Tetragonal K2TeAt6 from first principles

This crystal was derived from Rb2TeAt6 (I4/m; itself a constructed crystal) by replacing Rb by K.

Method
We optimised the atoms and lattice with plane-wave HSE06 in VASP, keeping the symmetry. For comparison we relaxed it with r2SCAN (VASP) and the machine-learned potential PET-MAD-S 1.6.

Computing times, on virtual CPUs of a shared Intel Xeon server
Method | k-points | One run
HSE06 (VASP) | 2×2×2 | 6.6 min on 2 CPUs
r2SCAN (VASP) | 5×5×5 | 5.7 min on 2 CPUs
OFR2 (VASP) | 5×5×5 | 7.5 min on 1 CPU
r2SCAN+rVV10 (VASP) | 5×5×5 | 19 min on 1 CPU
PET-MAD-S 1.6 | n/a | under 1 s on 1 CPU
One run is the wall time to compute the 9-atom cell from scratch, at fixed geometry with those k-points, plus any analysis of its bands, orbitals and charges, which differs between methods. Semilocal runs correct the energies, forces and stresses of HSE06 (VASP) for a coarse k-mesh, and a single run's time leaves them out.

Spin-orbit coupling is left out of the properties listed below, though the crystal holds Te. Spin-orbit coupling splits the 6p bands of At by 2 eV or more, so the gaps, masses and densities of states of a method without it are rough. The HSE06 k-mesh is coarse, which can put its gap about 0.05 eV off.

Structure
data_K2TeAt6
_symmetry_space_group_name_H-M 'I4/m'
_symmetry_Int_Tables_number 87
_cell_length_a 8.178
_cell_length_b 8.178
_cell_length_c 12.549
_cell_angle_alpha 90
_cell_angle_beta 90
_cell_angle_gamma 90
loop_
_atom_site_label
_atom_site_fract_x
_atom_site_fract_y
_atom_site_fract_z
K1 0 0.5 0.25
Te1 0 0 0
At1 0 0 0.2417
At2 0.1968 0.3149 0

Stability
At 0 K, PET-MAD-S 1.6 finds no imaginary vibration in a supercell of 72 atoms.

Properties
Property | Method and value
Band gap (eV) | HSE06 gives 1.73, r2SCAN gives 1.31
Formation energy (eV/atom) | HSE06 gives −1.045, r2SCAN gives −0.990, PET-MAD-S 1.6 gives −0.933
Volume per atom (Å³) | HSE06 gives 46.63, r2SCAN gives 46.35, PET-MAD-S 1.6 gives 47.94
Bulk modulus (GPa) | PET-MAD-S 1.6 gives 9
Harmonic-mean electron mass (m_e) | HSE06 gives 0.426, r2SCAN gives 0.483
Harmonic-mean hole mass (m_e) | HSE06 gives 0.64

In HSE06 the gap is indirect; the conduction edge is mainly Te p and At p.